Relaxed point defects in Lu3Al5O12 (Ia-3d)

Each is one defect in a periodic cell, named by the atoms that it adds and removes. Nearby atoms may have rearranged, and its site needn't be the most stable one. Unless it was free, the lattice is the bulk crystal's, which may come from another functional.

One interstitial Li atom (Al20LiLu12O48, charge +1), loosely relaxed in r2SCAN:
81
Lattice="5.9488 5.9488 -5.9488 5.9488 5.9488 5.9488 5.9488 -5.9488 -5.9488" pbc="T T T"
O 11.522 0.61 -10.107
Al 10.362 -0.217 -9.065
O 13.088 2.379 -8.558
O 9.326 1.111 -8.387
Li 11.071 1.52 -8.142
Al 12.047 3.192 -7.392
O 8.337 3.297 -7.163
O 7.716 -0.353 -6.577
O 11.364 1.86 -6.368
O 6.565 -4.172 -6.297
O 12.598 4.279 -6.217
Al 8.937 -1.474 -5.976
Al 8.943 4.454 -5.969
Lu 14.877 4.469 -5.958
Lu 8.882 1.482 -5.918
O 6.577 1.776 -5.598
O 10.133 -0.319 -5.372
O 7.733 5.581 -5.348
O 13.687 6.364 -5.296
O 8.318 -2.603 -4.768
O 14.215 2.566 -4.773
O 9.547 3.325 -4.755
Lu 5.979 -2.925 -4.493
Al 5.952 2.961 -4.466
Lu 11.891 2.974 -4.447
O 6.293 -0.616 -4.17
O 12.248 0.612 -4.185
O 11.534 5.354 -4.166
O 15.138 4.647 -3.68
O 8.563 1.205 -3.61
O 9.265 7.153 -3.601
O 4.744 2.345 -3.343
O 7.142 3.595 -3.329
O 13.097 8.317 -3.33
Lu 4.452 0.026 -2.983
Al 7.434 0.018 -2.984
Lu 10.407 -0.004 -2.982
Al 8.931 2.973 -2.975
Lu 7.464 5.907 -3.006
Al 10.404 5.965 -2.973
Lu 13.363 5.95 -2.975
O 4.79 -2.431 -2.588
O 10.694 2.335 -2.619
O 13.08 3.576 -2.621
O 8.541 -1.2 -2.363
O 2.604 1.186 -2.35
O 9.292 4.744 -2.367
O 6.31 0.632 -1.776
O 5.563 5.387 -1.822
O 11.533 6.589 -1.778
Lu 5.951 2.957 -1.487
Al 11.888 2.963 -1.492
Lu 11.892 8.932 -1.494
O 8.313 2.618 -1.205
O 3.595 3.342 -1.232
O 9.542 8.58 -1.207
O 7.727 6.287 -0.66
O 4.199 -0.365 -0.632
O 10.127 0.354 -0.623
O 11.282 4.181 -0.375
Al 5.964 0.058 0.033
Lu 2.976 1.487 -0.009
Al 8.944 1.502 0.003
Lu 8.933 4.467 -0.019
Al 5.97 5.959 -0.004
Al 11.889 5.953 -0.015
Al 8.916 7.426 -0.029
O 6.564 4.18 0.333
O 5.317 1.794 0.36
O 11.283 10.13 0.378
O 10.123 6.311 0.605
O 9.571 2.644 1.192
Al 5.954 2.992 1.482
O 8.585 4.748 2.356
O 4.749 3.609 2.608
Al 8.913 2.973 2.946
Al 2.984 2.979 2.957
Al 7.432 5.936 2.962
Al 8.884 8.869 2.952
O 6.306 5.319 4.166
Al 5.959 5.95 5.933
